Relaxed surfaces of Cu2ZnGeS4 (Pmn21)

Miller indices refer to the conventional cell with roughly a = 7.4 Å, b = 6.5 Å, c = 6.2 Å. A slab's termination, or an adsorbate's site, needn't be the most stable one. Unless it was free, the lattice is the bulk crystal's, which may come from another functional.

A (011) slab (12 Cu, 6 Ge, 24 S and 6 Zn atoms), relaxed in r2SCAN+rVV10 with the first 16 atoms held:
48
Lattice="7.3799 0 0 0 8.9143 0 0 0 26.8949" pbc="T T F"
S 3.69 5.742 11.54
S 0 5.89 11.522
Zn 0 3.754 12.411
Ge 3.69 3.704 12.458
S 1.804 8.714 12.986
S 5.576 8.714 12.986
Zn 3.69 7.337 13.244
Ge 0 7.387 13.196
S 1.886 3.43 13.773
S 5.494 3.43 13.773
Cu 1.852 1.32 14.661
Cu 5.528 1.32 14.661
S 0 6.372 15.187
S 3.69 6.346 15.334
Cu 1.838 5.031 15.373
Cu 5.542 5.031 15.373
S 0 1.733 7.036
S 3.69 1.532 7.074
S 1.788 4.559 8.419
S 5.592 4.559 8.419
Ge 3.69 0.008 8.486
Zn 0 0.092 8.48
Ge 0 3.241 8.608
Zn 3.69 3.261 8.688
S 1.894 8.001 9.367
S 5.486 8.001 9.367
Cu 1.844 5.851 10.232
Cu 5.535 5.851 10.232
S 0 2.191 10.661
S 3.69 2.168 10.831
Cu 1.838 0.815 10.912
Cu 5.542 0.815 10.912
S 3.69 1.107 16.027
S 0 1.205 15.95
Zn 0 8.024 16.846
Ge 3.69 7.986 16.896
S 1.83 3.842 17.352
S 5.55 3.842 17.352
Ge 0 2.579 17.751
Zn 3.69 2.477 18.048
Cu 1.611 5.763 18.19
Cu 5.769 5.763 18.19
S 1.875 7.863 18.29
S 5.505 7.863 18.29
Cu 1.946 0.787 19.531
Cu 5.434 0.787 19.531
S 0 1.822 19.776
S 3.69 1.896 20.196

A (102) slab (16 Cu, 8 Ge, 32 S and 8 Zn atoms), relaxed in r2SCAN+rVV10 with the first 24 atoms held:
64
Lattice="6.4531 0 0 0 15.9899 0 0 0 26.2599" pbc="T T F"
S 5.411 2.615 11.338
Ge 4.305 4.573 11.328
S 1.042 10.534 11.306
Zn 2.217 12.568 11.328
S 2.197 4.288 12.012
Cu 1.098 6.29 11.989
Cu 5.355 14.297 11.994
S 4.376 12.249 12.094
S 5.411 5.945 12.726
Zn 4.236 7.98 12.747
Ge 2.148 15.975 12.747
S 1.042 14.016 12.757
Cu 5.355 1.701 13.408
Cu 1.098 9.708 13.413
S 4.257 15.689 13.431
S 2.077 7.66 13.513
S 1.042 1.356 14.145
Zn 2.217 3.391 14.166
S 5.411 9.427 14.177
Ge 4.305 11.386 14.166
Cu 5.355 5.119 14.832
Cu 1.098 13.102 14.827
S 4.376 3.072 14.932
S 2.197 11.101 14.85
S 0.85 0.141 6.815
S 4.172 1.682 7.587
Ge 1.979 1.686 7.659
Cu 5.153 3.494 8.289
S 0.929 3.594 8.271
S 5.589 11.78 8.368
Ge 4.469 13.415 9.018
Cu 1.28 15.631 8.998
Zn 2.027 5.439 9.112
S 2.311 13.45 9.13
S 4.316 5.362 9.186
Ge 2.142 9.454 9.496
Cu 5.302 7.326 9.735
Zn 4.327 1.098 9.897
S 1.04 7.258 9.89
S 5.578 15.135 9.89
Cu 1.075 2.978 10.531
Cu 5.388 10.959 10.483
S 4.173 8.963 10.627
S 2.135 0.904 10.656
S 5.397 12.805 15.53
S 1.028 4.799 15.585
Ge 2.128 6.752 15.565
Zn 4.054 14.844 15.696
Cu 1.133 0.424 16.34
S 4.248 6.522 16.279
Cu 5.171 8.728 16.371
S 2.01 14.376 16.455
Zn 2.659 9.865 16.796
S 0.986 8.203 16.902
S 5.399 0.178 17.025
Ge 4.308 2.102 17.022
Cu 5.015 11.393 17.084
S 2.206 1.846 17.695
Cu 1.163 3.868 17.774
Zn 3.851 5.134 18.154
S 4.33 9.757 18.232
S 5.401 3.475 18.384
Cu 1.405 6.741 18.412
S 2.076 5.059 19.487

A (211) slab (16 Cu, 8 Ge, 32 S and 8 Zn atoms), relaxed in r2SCAN+rVV10 with the first 32 atoms held:
64
Lattice="8.9143 0 0 -0.4287 11.5648 0 0 0 26.7444" pbc="T T F"
S -0.228 7.005 11.135
S 4.443 1.276 11.199
S 2.114 4.159 11.151
S 6.382 9.828 11.245
S 0.813 0.616 11.638
S 7.267 3.553 11.653
S 5.056 6.451 11.702
S 2.744 9.322 11.665
Zn 0.489 2.869 12.221
Cu 7.166 5.746 12.241
Cu 2.494 11.519 12.231
Ge 4.782 8.615 12.251
Ge 5.77 2.264 12.722
Cu 3.455 5.189 12.685
Cu 7.698 10.98 12.695
Zn 1.148 8.01 12.752
S 6.785 0.731 13.992
S 4.443 3.577 13.976
S -0.228 9.413 14.04
S 2.139 6.401 14.086
S 3.025 0.126 14.494
S 0.813 3.024 14.543
S 7.415 5.894 14.506
S 5.056 8.753 14.479
Cu 2.923 2.318 15.082
Ge 0.539 5.187 15.092
Cu 7.166 8.092 15.072
Zn 4.732 11.006 15.062
Cu 8.126 1.762 15.526
Cu 3.455 7.553 15.536
Zn 5.82 4.583 15.593
Ge 1.099 10.402 15.563
S 2.356 1.343 8.345
Zn 1.405 3.274 8.286
S 8.728 4.755 8.353
S 5.118 3.975 8.51
S 0.345 9.855 8.62
S 7.544 1.178 8.714
S 2.643 6.905 8.734
Cu 7.149 3.387 9.341
Ge 0.61 0.353 9.369
Zn 4.465 5.764 9.554
Cu 2.007 8.86 9.64
Cu 3.544 2.962 9.764
Ge 1.124 5.76 9.861
Cu 8.088 8.89 10.189
Zn 6.241 0.244 10.257
S 0.285 0.164 16.807
S 4.479 6.003 16.841
S 2.051 8.824 16.829
S 6.8 2.956 16.939
Ge 4.91 1.773 17.097
Cu 7.031 10.487 17.233
S 0.747 5.283 17.344
Cu 2.92 4.556 17.388
Zn 0.268 7.528 17.378
S 7.113 8.292 17.419
S 4.944 11.165 17.419
S 2.908 2.393 17.542
Cu 3.679 9.506 18.148
Cu 7.731 4.593 18.185
Ge 5.613 6.929 18.667
S 6.66 5.477 19.85
S 4.324 8.232 19.777
